Relaxed point defects in KSnO2 (P-1)

Each is one defect in a periodic cell, named by the atoms that it adds and removes. Nearby atoms may have rearranged, and its site needn't be the most stable one. Unless it was free, the lattice is the bulk crystal's, which may come from another functional.

One interstitial Sn atom (K16O32Sn17, charge +2), loosely relaxed in r2SCAN:
65
Lattice="-7.9978 6.4806 -0.0231 1.8302 8.0845 -6.4815 -8.6274 -5.0399 -6.5544" pbc="T T T"
Sn -10.674 8.392 -11.549
K -6.072 2.697 -11.339
O -9.091 6.917 -11.294
O -12.19 7.094 -11.128
K -10.683 5.087 -9.899
K -4.108 5.147 -9.903
K -14.1 5.703 -9.723
K -7.484 5.574 -9.64
O -15.556 3.563 -8.529
O -12.508 3.707 -8.486
O -5.882 3.809 -8.385
O -10.293 10.52 -8.404
O -8.945 3.857 -8.333
O -7.194 10.475 -8.279
Sn -13.967 2.284 -8.195
K -12.06 8.273 -8.174
K -10.657 1.708 -8.112
Sn -8.795 9.171 -8.125
K -5.577 8.254 -8.02
Sn -7.433 2.534 -7.888
O -10.834 6.015 -7.241
O -4.11 6.039 -7.181
O -9.366 -0.79 -7.128
O -6.112 -0.668 -7.001
O -7.411 6.179 -6.981
O -12.5 -0.654 -6.94
O -5.466 12.56 -6.931
O -0.706 6.182 -6.819
Sn -10.964 -2.177 -6.658
Sn -7.703 -2.11 -6.673
Sn -12.298 4.632 -6.648
Sn -9.174 4.924 -6.616
Sn -5.639 4.774 -6.541
Sn -2.516 4.86 -6.504
Sn -7.031 11.251 -6.412
Sn -3.911 11.284 -6.445
O -14.054 3.148 -6.233
O -2.236 9.803 -6.156
O -8.852 9.942 -6.157
O -9.305 -3.27 -6.058
O -7.386 3.589 -6.087
O -10.692 3.576 -6.008
O -4.052 3.573 -5.922
O -5.424 10.025 -5.842
Sn -9.354 0.146 -5.264
Sn -6.101 0.365 -5.161
Sn -7.394 7.047 -5.05
K -2.754 1.322 -5.029
K -4.034 7.814 -4.961
Sn -0.725 6.99 -4.871
O -7.712 -1.082 -4.806
O -4.603 -0.935 -4.8
O -5.809 5.772 -4.76
O -8.953 5.683 -4.685
O -2.295 5.687 -4.618
O 0.754 5.604 -4.548
K -9.065 2.929 -4.242
K -0.651 3.592 -3.401
K -3.971 4.267 -3.227
K -6.931 4.21 -3.022
K -11.023 4.613 -3.024
O -2.526 2.147 -1.995
O -5.588 2.403 -1.845
Sn -4.201 0.947 -1.668
K -8.763 6.523 -1.609

One interstitial Sn atom (K16O32Sn17, charge +4), loosely relaxed in r2SCAN:
65
Lattice="-7.9978 6.4806 -0.0231 1.8302 8.0845 -6.4815 -8.6274 -5.0399 -6.5544" pbc="T T T"
K -13.609 9.18 -11.709
Sn -10.346 7.936 -11.377
O -12.177 7.035 -11.154
O -9.12 6.108 -11.117
Sn -8.233 4.271 -10.632
K -4.167 5.294 -9.841
K -14.283 5.907 -9.681
K -11.078 5.27 -9.579
O -6.528 3.994 -9.549
K -7.256 6.712 -9.263
O -8.949 4.109 -8.519
O -12.472 3.646 -8.359
O -15.513 3.75 -8.378
O -7.315 10.355 -8.339
O -10.478 10.471 -8.331
Sn -7.442 2.675 -8.18
K -10.69 1.608 -8.102
Sn -14.029 2.375 -7.997
Sn -8.961 9.158 -7.978
K -4.184 1.759 -7.89
K -5.444 8.427 -7.769
O -5.512 12.498 -7.182
O -9.404 -0.826 -7.096
O -10.773 6.03 -7.104
O -4.278 6.089 -7.122
O -5.932 -0.486 -6.955
O -0.787 6.214 -7.039
Sn -10.783 -2.294 -6.785
O -12.414 -0.966 -6.8
O -7.332 6.255 -6.752
Sn -7.64 -1.807 -6.548
Sn -12.236 4.604 -6.533
Sn -9.13 4.953 -6.523
Sn -2.609 4.953 -6.525
Sn -7.109 11.296 -6.516
Sn -4.009 11.351 -6.474
O -7.271 3.638 -6.34
O -1.595 9.024 -6.273
Sn -5.683 4.968 -6.187
O -13.985 3.322 -6.105
O -8.935 10.111 -6.088
O -9.114 -3.363 -5.98
O -10.505 3.498 -6.042
O -4.127 3.7 -5.811
O -5.518 10.144 -5.763
Sn -0.806 7.19 -5.257
K -9.126 1.373 -5.165
Sn -5.922 0.389 -5.012
K -2.727 1.343 -4.916
O 0.708 5.896 -4.764
Sn -7.466 7.123 -4.814
O -4.457 -0.988 -4.706
O -7.541 -0.867 -4.744
O -2.368 6.045 -4.737
K -4.177 7.991 -4.697
O -8.91 5.67 -4.604
O -5.903 5.819 -4.394
K -0.651 3.73 -3.354
K -7.241 3.573 -3.341
K -10.734 4.152 -3.304
K -4.065 4.301 -3.064
O -2.458 2.083 -2.117
Sn -4.036 0.73 -1.805
K -8.645 6.482 -1.771
O -5.447 2.232 -1.64

One interstitial Sn atom (K16O32Sn17, charge -2), loosely relaxed in r2SCAN:
65
Lattice="-7.9978 6.4806 -0.0231 1.8302 8.0845 -6.4815 -8.6274 -5.0399 -6.5544" pbc="T T T"
K -13.958 9.347 -11.791
Sn -10.676 8.468 -11.523
O -9.24 7.054 -11.196
O -12.259 7.196 -11.19
K -4.08 4.987 -9.852
K -10.72 5.241 -9.848
K -14.095 5.795 -9.724
K -7.523 5.779 -9.577
O -6.108 3.533 -9.328
Sn -7.618 2.501 -8.585
O -12.535 3.833 -8.475
K -12.017 8.323 -8.51
O -15.587 3.787 -8.439
O -9.064 3.963 -8.4
O -7.194 10.315 -8.383
O -10.268 10.437 -8.211
Sn -14.045 2.491 -8.141
Sn -8.787 9.053 -7.991
K -10.696 1.71 -7.944
K -5.666 7.992 -7.427
O -5.414 12.494 -7.195
O -9.39 -0.576 -7.148
O -10.871 5.963 -7.098
O -6.134 -0.514 -7.029
O -12.526 -0.467 -6.94
O -3.816 6.092 -6.889
O -7.755 6.098 -6.812
O -0.572 6.147 -6.85
Sn -10.86 -1.906 -6.563
Sn -7.772 -1.767 -6.578
Sn -9.254 4.645 -6.493
Sn -12.429 4.747 -6.538
Sn -6.912 11.229 -6.536
Sn -3.819 11.347 -6.5
Sn -5.259 4.616 -6.406
Sn -2.234 4.907 -6.336
Sn -6.218 1.663 -6.214
O -8.043 2.841 -6.165
O -14.069 3.328 -6.203
O -9.297 -3.114 -6.056
O -8.598 9.946 -6.086
O -2.187 9.957 -6.081
O -10.888 3.497 -5.909
O -5.31 10.06 -5.86
O -3.576 3.617 -5.54
K -2.81 1.146 -4.956
Sn -7.479 6.76 -4.89
Sn -0.48 7.092 -4.851
K -9.338 1.091 -4.776
K -3.926 7.805 -4.75
O -7.672 -1.126 -4.669
O 0.945 5.635 -4.698
O -4.597 -0.963 -4.618
O -5.785 5.622 -4.641
O -8.956 5.377 -4.512
O -2.04 5.831 -4.45
Sn -6.205 0.055 -3.85
K -7.24 3.542 -3.392
K -0.645 3.7 -3.338
K -10.829 4.219 -3.16
K -3.995 4.424 -3.057
O -2.471 2.324 -1.895
O -5.428 2.435 -1.852
K -8.739 6.627 -1.642
Sn -4.023 0.989 -1.546

One interstitial Sn atom (K16O32Sn17, charge -4), loosely relaxed in r2SCAN:
65
Lattice="-7.9978 6.4806 -0.0231 1.8302 8.0845 -6.4815 -8.6274 -5.0399 -6.5544" pbc="T T T"
K -13.939 9.236 -12.025
Sn -10.631 8.434 -11.511
O -9.151 6.994 -11.271
O -12.116 7.522 -10.506
K -4.039 5 -10.129
K -10.638 5.261 -9.967
K -14.077 5.873 -9.909
K -7.464 6.072 -9.644
Sn -7.172 2.965 -9.02
O -15.467 3.649 -8.613
O -12.355 3.704 -8.59
O -7.468 10.301 -8.513
O -8.821 4.074 -8.407
O -5.799 4.376 -8.378
Sn -13.905 2.374 -8.256
O -10.466 10.566 -8.327
K -12.13 8.285 -8.051
Sn -9.073 9.092 -8.108
K -10.416 1.703 -8.006
K -5.612 8.275 -7.862
O -9.221 -0.71 -7.391
O -5.953 12.553 -7.448
O -5.981 -0.69 -7.283
O -10.737 6.003 -7.213
O -12.08 -0.243 -7.055
O -4.139 6.254 -6.955
O -0.895 6.178 -6.911
O -7.428 6.331 -6.88
Sn -10.817 -1.863 -6.706
Sn -7.654 -1.856 -6.744
Sn -12.282 4.693 -6.716
Sn -7.081 1.605 -6.597
Sn -7.249 11.241 -6.637
Sn -4.127 11.489 -6.638
Sn -9.106 4.846 -6.546
Sn -2.609 4.975 -6.459
O -13.95 3.226 -6.352
Sn -5.704 4.939 -6.449
O -9.232 -3.148 -6.204
O -1.968 9.884 -6.228
O -8.971 9.967 -6.176
O -10.622 3.554 -5.995
O -7.366 3.778 -5.951
O -5.672 10.065 -6.01
O -4.119 3.728 -5.819
K -2.916 1.327 -5.042
Sn -7.481 7.147 -4.955
Sn -0.733 7.09 -4.957
K -4.012 8.002 -4.906
O -7.495 -1.22 -4.816
O -4.495 -1.001 -4.83
O 0.696 5.642 -4.769
K -9.475 1.108 -4.665
O -9.011 5.783 -4.65
O -2.293 5.764 -4.554
O -5.894 5.891 -4.618
Sn -6.082 0.24 -4.368
K -7.343 3.662 -3.398
K -0.631 3.69 -3.436
K -10.795 4.328 -3.245
K -4.124 4.426 -3.109
O -2.523 2.379 -2.129
O -5.602 2.396 -1.93
K -8.811 6.753 -1.814
Sn -4.061 1.067 -1.663

One interstitial Sn atom (K16O32Sn17, charge +1, atomic moments summing to 0.5 μB), loosely relaxed in r2SCAN:
65
Lattice="-7.9978 6.4806 -0.0231 1.8302 8.0845 -6.4815 -8.6274 -5.0399 -6.5544" pbc="T T T"
Sn -10.644 8.361 -11.567
K -6.057 2.702 -11.341
O -9.133 6.854 -11.319
O -12.192 7.092 -11.136
K -10.684 5.077 -9.904
K -4.101 5.16 -9.909
K -14.099 5.709 -9.728
K -7.498 5.599 -9.635
O -15.541 3.543 -8.542
O -12.49 3.705 -8.482
O -5.871 3.835 -8.379
O -10.289 10.523 -8.394
O -8.95 3.858 -8.317
O -7.217 10.484 -8.264
Sn -13.945 2.28 -8.19
K -12.056 8.288 -8.18
Sn -8.803 9.137 -8.108
K -10.632 1.686 -8.035
K -5.606 8.263 -8.041
Sn -7.43 2.527 -7.888
O -10.831 6.02 -7.251
O -4.099 6.057 -7.175
O -9.381 -0.861 -7.122
O -12.52 -0.679 -6.966
O -6.114 -0.68 -7.031
O -7.396 6.186 -6.983
O -5.469 12.559 -6.936
O -0.708 6.221 -6.817
Sn -10.952 -2.2 -6.668
Sn -7.73 -2.124 -6.685
Sn -12.305 4.653 -6.647
Sn -9.17 4.93 -6.607
Sn -5.634 4.793 -6.542
Sn -2.504 4.875 -6.498
Sn -3.911 11.281 -6.455
Sn -7.046 11.258 -6.406
O -14.048 3.146 -6.243
O -2.251 9.78 -6.181
O -9.309 -3.337 -6.072
O -7.373 3.616 -6.091
O -8.851 10.009 -6.114
O -10.7 3.615 -5.97
O -4.048 3.588 -5.915
O -5.428 10.03 -5.842
Sn -6.167 0.354 -5.187
Sn -9.337 0.166 -5.138
Sn -7.388 7.071 -5.064
K -2.764 1.324 -5.037
K -4.028 7.82 -4.964
Sn -0.722 7.011 -4.858
O -7.68 -1.16 -4.824
O -4.61 -0.897 -4.811
O -5.805 5.793 -4.757
O -8.94 5.702 -4.681
O -2.296 5.71 -4.608
O 0.757 5.622 -4.545
K -9.032 2.906 -4.248
K -0.651 3.606 -3.374
K -3.96 4.272 -3.226
K -11.017 4.589 -3.057
K -6.921 4.23 -3.023
O -2.544 2.117 -2.013
O -5.6 2.4 -1.859
Sn -4.224 0.925 -1.69
K -8.767 6.512 -1.632

One interstitial Sn atom (K16O32Sn17, charge +3, atomic moments summing to 0.8 μB), loosely relaxed in r2SCAN:
65
Lattice="-7.9978 6.4806 -0.0231 1.8302 8.0845 -6.4815 -8.6274 -5.0399 -6.5544" pbc="T T T"
K -13.749 9.146 -11.809
Sn -10.494 8.231 -11.389
O -9.092 6.6 -11.184
O -12.197 7.108 -11.196
Sn -8.373 4.417 -10.778
K -4.187 5.184 -9.883
O -6.653 4.003 -9.681
K -14.147 5.776 -9.687
K -11.018 5.419 -9.57
K -7.223 6.632 -9.246
O -12.469 3.732 -8.359
O -15.524 3.788 -8.387
O -9.04 4.032 -8.406
O -7.287 10.227 -8.386
O -10.456 10.425 -8.353
Sn -7.482 2.677 -8.292
K -10.724 1.653 -8.048
Sn -14.025 2.429 -8.048
Sn -8.969 9.064 -8.041
K -4.224 1.698 -7.871
K -5.334 8.355 -7.887
O -9.328 -0.647 -7.172
O -5.475 12.382 -7.163
O -4.228 6.002 -7.112
O -10.765 6.019 -7.021
O -12.442 -0.564 -6.894
O -5.924 -0.463 -6.927
O -0.721 6.081 -6.919
Sn -10.853 -1.933 -6.771
O -7.314 6.202 -6.741
Sn -7.666 -1.761 -6.574
Sn -12.248 4.615 -6.49
Sn -2.569 4.828 -6.519
Sn -9.129 4.887 -6.49
Sn -6.988 11.109 -6.546
Sn -3.852 11.254 -6.492
O -7.235 3.564 -6.386
Sn -5.662 4.887 -6.211
O -2.099 9.854 -6.154
O -9.255 -3.225 -6.087
O -14.021 3.331 -6.132
O -8.892 9.94 -6.135
O -10.559 3.493 -5.94
O -4.122 3.589 -5.853
O -5.374 9.982 -5.842
K -9.17 1.327 -5.103
Sn -5.949 0.393 -4.983
Sn -0.671 6.812 -5.015
K -2.715 1.305 -4.846
Sn -7.413 7.066 -4.812
K -4 7.893 -4.768
O -7.549 -0.888 -4.74
O 0.819 5.529 -4.688
O -4.488 -0.984 -4.645
O -8.877 5.622 -4.579
O -2.329 5.727 -4.648
O -5.857 5.755 -4.428
K -0.632 3.628 -3.363
K -7.268 3.579 -3.337
K -10.747 4.19 -3.213
K -4.082 4.313 -3.087
O -2.451 2.201 -2.021
O -5.47 2.323 -1.842
K -8.678 6.499 -1.692
Sn -4.014 0.899 -1.607

One interstitial Sn atom (K16O32Sn17, charge -1, atomic moments summing to 0.7 μB), loosely relaxed in r2SCAN:
65
Lattice="-7.9978 6.4806 -0.0231 1.8302 8.0845 -6.4815 -8.6274 -5.0399 -6.5544" pbc="T T T"
K -13.909 9.352 -11.817
Sn -10.687 8.402 -11.433
O -9.232 6.994 -11.145
O -12.265 7.127 -11.125
K -4.012 5.014 -9.909
K -10.647 5.147 -9.821
K -14.102 5.702 -9.772
K -7.465 5.747 -9.589
O -6.013 3.48 -9.264
Sn -7.653 2.438 -8.864
O -15.589 3.782 -8.452
O -12.504 3.761 -8.534
O -7.197 10.234 -8.352
O -8.961 3.891 -8.263
K -12.114 8.188 -8.253
O -10.262 10.36 -8.278
Sn -14.05 2.469 -8.152
Sn -8.8 8.979 -7.937
K -10.697 1.697 -7.84
K -5.534 8.11 -7.691
O -9.346 -0.569 -7.111
O -6.017 -0.558 -7.084
O -4.033 5.94 -7.09
O -10.777 5.969 -7.139
O -5.445 12.477 -7.108
O -12.525 -0.496 -6.885
O -0.621 6.083 -6.934
O -7.402 5.861 -6.803
Sn -7.701 -1.744 -6.585
Sn -12.388 4.74 -6.625
Sn -10.832 -1.907 -6.532
Sn -6.938 11.169 -6.518
Sn -9.251 4.682 -6.403
Sn -2.339 4.856 -6.44
Sn -3.839 11.321 -6.445
Sn -6.717 2.149 -6.254
Sn -5.411 4.629 -6.335
O -14.057 3.322 -6.224
O -8.689 9.934 -6.07
O -2.175 9.943 -6.058
O -9.238 -3.081 -6.012
O -10.92 3.52 -5.928
O -5.334 10.005 -5.863
O -3.682 3.577 -5.64
O -8.295 3.108 -5.456
K -2.74 1.214 -4.951
Sn -7.352 6.891 -4.991
Sn -0.548 7.064 -5.007
K -3.972 7.82 -4.8
O -4.478 -0.92 -4.695
O 0.861 5.604 -4.705
O -7.557 -1.071 -4.636
K -9.385 0.967 -4.607
O -5.759 5.633 -4.583
O -2.145 5.847 -4.61
O -8.972 5.713 -4.549
Sn -6.044 0.23 -4.248
K -0.67 3.743 -3.316
K -10.702 4.132 -3.267
K -7.253 3.768 -3.177
K -3.978 4.401 -3.053
O -2.469 2.309 -1.871
O -5.468 2.42 -1.814
K -8.727 6.667 -1.675
Sn -4.032 1.007 -1.516

One interstitial Sn atom (K16O32Sn17, charge -3, atomic moments summing to 0.6 μB), loosely relaxed in r2SCAN:
65
Lattice="-7.9978 6.4806 -0.0231 1.8302 8.0845 -6.4815 -8.6274 -5.0399 -6.5544" pbc="T T T"
K -13.924 9.322 -11.868
Sn -10.68 8.382 -11.428
O -9.217 6.977 -11.167
O -12.245 7.097 -11.139
K -4.07 4.993 -9.902
K -10.616 5.145 -9.794
K -14.08 5.678 -9.796
K -7.459 5.686 -9.541
O -6.039 3.364 -9.396
Sn -7.646 2.364 -8.758
O -12.492 3.746 -8.536
O -15.588 3.76 -8.468
O -7.179 10.234 -8.39
K -12.145 8.251 -8.267
O -10.267 10.428 -8.272
Sn -14.043 2.46 -8.172
O -8.945 3.893 -8.213
Sn -8.824 9.011 -8.014
K -10.687 1.718 -7.863
K -5.63 8.006 -7.539
O -9.376 -0.578 -7.144
O -6.057 -0.591 -7.149
O -10.846 5.97 -7.128
O -5.404 12.461 -7.138
O -3.775 6.145 -6.963
O -12.52 -0.48 -6.894
O -0.536 6.071 -6.93
O -7.775 6.193 -6.787
Sn -10.836 -1.926 -6.562
Sn -7.726 -1.757 -6.613
Sn -12.429 4.752 -6.595
Sn -6.921 11.166 -6.56
Sn -5.295 4.682 -6.47
Sn -3.807 11.306 -6.474
Sn -9.25 4.723 -6.369
Sn -2.231 4.921 -6.408
Sn -6.639 2.042 -6.152
O -14.053 3.288 -6.241
O -9.26 -3.119 -6.079
O -8.644 9.891 -6.11
O -2.167 9.939 -6.087
O -10.928 3.541 -5.897
O -5.301 9.998 -5.894
O -3.613 3.653 -5.656
O -8.201 3.21 -5.458
K -2.851 1.205 -4.981
Sn -7.424 6.904 -4.902
Sn -0.454 7.062 -4.862
K -3.899 7.796 -4.798
O -7.63 -1.197 -4.673
O -4.596 -0.911 -4.683
K -9.381 1.032 -4.693
O 0.93 5.547 -4.732
O -5.786 5.643 -4.683
O -2.044 5.812 -4.504
O -9.034 5.716 -4.423
Sn -6.209 0.138 -4.02
K -0.645 3.723 -3.344
K -7.218 3.768 -3.202
K -10.785 4.196 -3.233
K -3.996 4.406 -3.105
O -2.474 2.341 -1.91
O -5.42 2.432 -1.843
K -8.757 6.637 -1.66
Sn -4.015 0.979 -1.567

One interstitial Sn atom (K16O32Sn17, charge -5, atomic moments summing to 0.6 μB), loosely relaxed in r2SCAN:
65
Lattice="-7.9978 6.4806 -0.0231 1.8302 8.0845 -6.4815 -8.6274 -5.0399 -6.5544" pbc="T T T"
K -13.907 9.233 -12.028
Sn -10.656 8.44 -11.503
O -9.169 6.959 -11.329
O -12.095 7.56 -10.388
K -4.046 4.997 -10.138
K -10.649 5.29 -9.963
K -14.066 5.905 -9.907
K -7.481 6.111 -9.651
Sn -7.141 3.008 -9.042
O -15.446 3.647 -8.632
O -12.343 3.689 -8.587
O -7.468 10.331 -8.5
O -8.815 4.088 -8.417
O -5.787 4.415 -8.356
O -10.509 10.621 -8.288
Sn -13.896 2.362 -8.243
Sn -9.127 9.082 -8.235
K -10.441 1.67 -8.007
K -12.132 8.304 -7.968
K -5.652 8.27 -7.872
O -9.219 -0.728 -7.427
O -5.879 12.508 -7.396
O -5.966 -0.675 -7.302
O -12.093 -0.356 -7.153
O -10.736 5.985 -7.219
O -7.411 6.292 -6.876
O -4.147 6.283 -6.895
O -0.873 6.263 -6.898
Sn -7.645 -1.846 -6.768
Sn -10.822 -1.905 -6.746
Sn -7.118 1.618 -6.665
Sn -12.282 4.695 -6.721
Sn -9.102 4.838 -6.55
Sn -7.278 11.233 -6.62
Sn -4.135 11.419 -6.582
O -13.952 3.274 -6.355
Sn -5.704 4.953 -6.42
Sn -2.593 5.001 -6.426
O -1.883 9.754 -6.255
O -9.199 -3.16 -6.238
O -8.99 10.109 -6.121
O -10.621 3.547 -6.001
O -5.725 10.017 -5.986
O -7.371 3.751 -5.944
O -4.127 3.75 -5.786
K -2.873 1.338 -5.037
Sn -7.516 7.159 -4.971
Sn -0.72 7.134 -4.938
K -4.024 8.012 -4.878
O -7.499 -1.192 -4.835
O -4.492 -0.984 -4.838
O 0.725 5.689 -4.76
K -9.474 1.095 -4.695
O -9.022 5.757 -4.655
O -5.93 5.894 -4.588
O -2.3 5.828 -4.523
Sn -6.079 0.273 -4.404
K -7.341 3.65 -3.38
K -0.624 3.699 -3.445
K -10.81 4.292 -3.25
K -4.13 4.398 -3.123
O -2.51 2.288 -2.191
O -5.602 2.385 -1.89
K -8.788 6.706 -1.809
Sn -4.069 1.01 -1.696

One interstitial O atom (K16O33Sn16, charge +2), loosely relaxed in r2SCAN:
65
Lattice="-7.9978 6.4806 -0.0231 1.8302 8.0845 -6.4815 -8.6274 -5.0399 -6.5544" pbc="T T T"
K -5.924 2.94 -11.652
Sn -10.747 8.505 -11.543
O -9.222 7.193 -11.259
O -12.303 7.186 -11.207
O -8.172 2.773 -10.205
K -10.727 5.342 -9.898
K -4.053 5.307 -9.911
K -7.522 5.989 -9.782
K -13.969 5.678 -9.724
O -5.852 3.873 -8.504
O -15.531 3.896 -8.399
O -12.455 3.872 -8.374
O -7.274 10.272 -8.447
O -10.32 10.52 -8.406
Sn -7.62 3.057 -8.291
O -9.205 4.17 -8.243
K -5.444 8.195 -8.168
Sn -14.03 2.572 -8.07
K -12.17 8.213 -8.103
Sn -8.915 9.059 -8.109
K -10.819 1.729 -7.958
O -9.351 -0.471 -7.241
O -4.141 6.013 -7.089
O -5.52 12.441 -7.104
O -12.572 -0.484 -6.979
O -6.017 -0.294 -6.961
O -10.823 6.143 -7.033
O -7.352 6.015 -6.871
O -0.627 6.208 -6.79
Sn -10.858 -1.816 -6.6
Sn -7.759 -1.635 -6.567
Sn -6.921 11.028 -6.584
Sn -5.632 4.689 -6.499
Sn -12.324 4.778 -6.513
Sn -2.526 4.849 -6.536
Sn -3.847 11.321 -6.507
Sn -9.266 4.98 -6.393
O -7.437 3.281 -6.291
O -14.056 3.488 -6.161
O -8.866 9.968 -6.183
O -2.133 9.95 -6.065
O -9.255 -2.96 -5.975
O -5.312 9.916 -5.981
O -4.014 3.543 -5.927
O -10.699 3.625 -5.831
Sn -6.006 0.565 -5.008
K -9.326 1.334 -4.974
Sn -7.249 6.973 -4.97
K -3.991 7.845 -4.962
K -2.727 1.373 -4.857
Sn -0.486 6.57 -4.832
O -7.555 -0.759 -4.696
O -4.521 -0.8 -4.67
O -5.848 5.519 -4.662
O -7.128 11.673 -4.653
O -2.275 5.799 -4.556
O -8.865 5.746 -4.549
K -7.271 3.619 -3.352
K -0.678 3.477 -3.343
K -4.084 4.311 -3.127
K -10.738 4.38 -3.149
O -5.488 2.349 -1.855
O -2.471 2.291 -1.881
K -8.665 6.673 -1.585
Sn -4.012 0.98 -1.509

One interstitial O atom (K16O33Sn16, charge +4), loosely relaxed in r2SCAN:
65
Lattice="-7.9978 6.4806 -0.0231 1.8302 8.0845 -6.4815 -8.6274 -5.0399 -6.5544" pbc="T T T"
Sn -10.783 8.531 -11.561
K -6.042 2.868 -11.435
O -12.274 7.182 -11.177
O -9.281 7.183 -11.2
K -10.638 5.101 -10.016
K -4.02 5.31 -9.892
K -14.037 5.739 -9.855
K -7.601 5.791 -9.68
O -12.524 3.912 -8.49
O -5.892 3.301 -8.401
O -15.58 4.063 -8.428
K -11.785 8.051 -8.404
O -10.249 10.36 -8.291
O -7.259 10.458 -8.263
O -9.004 3.276 -8.176
K -11.017 1.559 -8.12
Sn -14.142 2.684 -8.061
K -5.42 8.317 -7.991
Sn -7.435 2.15 -7.895
Sn -8.688 9.059 -7.9
O -10.544 5.803 -7.366
O -6.576 0.407 -7.27
O -9.425 -0.343 -7.154
O -4.141 5.561 -7.088
O -12.594 -0.459 -6.984
O -7.323 5.508 -6.986
O -5.464 12.597 -7.044
O -0.642 6.26 -6.827
Sn -12.161 4.71 -6.658
Sn -10.917 -1.789 -6.554
Sn -7.848 -1.508 -6.613
Sn -2.268 4.965 -6.562
Sn -5.616 4.298 -6.514
Sn -9.157 4.595 -6.532
Sn -3.869 11.366 -6.506
Sn -6.95 11.33 -6.413
O -14.039 3.836 -6.239
O -2.175 9.975 -6.134
O -7.229 2.757 -5.953
O -8.78 10.039 -6.021
O -9.225 -2.854 -5.925
O -5.397 10.09 -5.871
O -10.762 3.504 -5.828
O -4.529 2.677 -5.74
Sn -5.787 1.154 -5.467
O -4.505 -0.342 -5.251
Sn -7.225 6.676 -5.152
K -4.106 7.789 -4.976
Sn -0.728 7.096 -4.855
K -10.359 7.774 -4.946
K -9.49 1.296 -4.786
O -5.803 5.284 -4.756
O -8.841 5.468 -4.719
O -2.318 5.745 -4.682
O -7.58 -0.86 -4.579
O 0.801 5.79 -4.512
O -7.114 0.489 -4.118
K -0.709 3.794 -3.325
K -7.332 3.67 -3.209
K -10.69 4.328 -3.158
K -4.061 4.263 -3.154
O -5.521 2.373 -1.872
O -2.432 2.355 -1.86
Sn -4.002 1.046 -1.584
K -8.682 6.739 -1.492

One interstitial O atom (K16O33Sn16, charge -2), loosely relaxed in r2SCAN:
65
Lattice="-7.9978 6.4806 -0.0231 1.8302 8.0845 -6.4815 -8.6274 -5.0399 -6.5544" pbc="T T T"
K -5.971 2.816 -11.605
O -9.183 6.997 -11.464
Sn -10.663 8.448 -11.366
O -12.299 7.132 -11.275
K -4.09 5.183 -9.827
K -10.695 5.417 -9.816
K -14.106 5.875 -9.758
K -7.612 5.877 -9.726
O -10.161 8.135 -9.402
O -15.518 3.881 -8.504
O -12.478 3.807 -8.431
O -5.917 3.913 -8.363
O -7.391 10.441 -8.416
O -8.997 3.959 -8.333
O -10.346 10.583 -8.21
K -10.781 1.653 -8.051
Sn -14.055 2.503 -8.133
Sn -7.49 2.614 -8.049
K -5.649 8.315 -8.023
K -4.215 1.774 -7.896
Sn -8.972 9.021 -7.924
O -9.368 -0.585 -7.304
O -12.612 -0.657 -7.168
O -5.529 12.558 -7.2
O -10.816 5.973 -7.054
O -4.195 6.139 -7.054
O -6 -0.449 -6.945
O -7.378 6.077 -6.905
O -0.733 6.371 -6.854
Sn -10.941 -1.921 -6.768
Sn -7.801 -1.751 -6.622
Sn -3.901 11.363 -6.593
Sn -12.301 4.64 -6.539
Sn -9.18 4.828 -6.487
Sn -5.678 4.792 -6.488
Sn -7.096 11.319 -6.54
Sn -2.524 5.009 -6.411
O -14.107 3.385 -6.211
O -2.259 9.839 -6.236
O -9.281 -3.108 -6.139
O -7.479 3.445 -6.108
O -8.867 10.255 -5.955
O -10.666 3.493 -5.897
O -5.482 10.114 -5.948
O -4.068 3.664 -5.83
Sn -6.033 0.389 -5.012
Sn -7.41 7.052 -5.031
K -9.388 1.2 -4.934
K -2.73 1.365 -4.923
Sn -0.677 7.168 -4.902
K -4.085 7.973 -4.918
O -4.55 -0.973 -4.677
O -7.61 -0.901 -4.719
O -5.918 5.687 -4.653
O 0.828 5.793 -4.674
O -8.956 5.724 -4.626
O -2.325 5.936 -4.551
K -7.347 3.676 -3.391
K -0.653 3.802 -3.353
K -10.771 4.275 -3.162
K -4.16 4.349 -3.222
O -2.521 2.208 -2.076
O -5.644 2.312 -1.945
Sn -4.144 0.941 -1.681
K -8.729 6.652 -1.704

One interstitial O atom (K16O33Sn16, charge -4), loosely relaxed in r2SCAN:
65
Lattice="-7.9978 6.4806 -0.0231 1.8302 8.0845 -6.4815 -8.6274 -5.0399 -6.5544" pbc="T T T"
K -13.877 9.161 -11.813
Sn -10.533 8.546 -11.392
O -9.067 7.09 -11.203
O -12.038 7.622 -10.418
O -7.839 2.865 -10.221
K -4.143 5.108 -9.871
K -10.638 5.354 -9.875
K -7.476 5.554 -9.883
K -14.07 5.997 -9.827
O -7.48 10.099 -8.594
O -15.407 3.937 -8.506
O -12.397 3.837 -8.421
O -5.935 3.997 -8.261
O -10.552 10.343 -8.306
K -10.612 1.749 -8.189
Sn -7.528 2.644 -8.23
O -9.01 4.105 -8.189
K -5.592 8.129 -8.19
Sn -9.111 8.891 -8.188
Sn -13.971 2.539 -8.143
K -4.327 1.775 -7.885
O -5.965 12.411 -7.467
O -9.208 -0.507 -7.258
O -12.092 -0.144 -6.973
O -0.914 5.873 -7.046
O -4.18 6.042 -7.043
O -10.786 6.082 -6.971
O -5.901 -0.448 -6.92
O -7.369 6.307 -6.797
Sn -7.292 11.046 -6.706
Sn -10.812 -1.75 -6.639
Sn -7.681 -1.703 -6.622
Sn -4.223 11.381 -6.622
Sn -12.227 4.684 -6.512
Sn -5.743 4.797 -6.398
Sn -2.601 4.799 -6.441
Sn -9.113 4.932 -6.382
O -14.011 3.378 -6.207
O -8.987 9.717 -6.195
O -1.923 10.005 -6.168
O -9.173 -3.007 -6.14
O -5.678 9.854 -6.128
O -7.471 3.681 -5.936
O -10.63 3.569 -5.847
O -4.157 3.594 -5.741
K -9.224 1.297 -5.142
K -3.937 7.889 -5.068
Sn -5.965 0.419 -4.985
Sn -0.623 7.066 -5.038
O 0.691 5.465 -4.872
Sn -7.346 7.132 -4.867
K -2.736 1.404 -4.839
O -7.517 -0.891 -4.689
O -4.525 -0.975 -4.618
O -2.267 5.651 -4.556
O -5.834 5.782 -4.573
O -8.952 5.833 -4.505
K -7.324 3.601 -3.396
K -0.624 3.744 -3.393
K -10.774 4.184 -3.195
K -4.142 4.418 -3.035
O -2.463 2.422 -2.032
O -5.585 2.289 -1.941
K -8.754 6.721 -1.671
Sn -3.976 1.076 -1.544
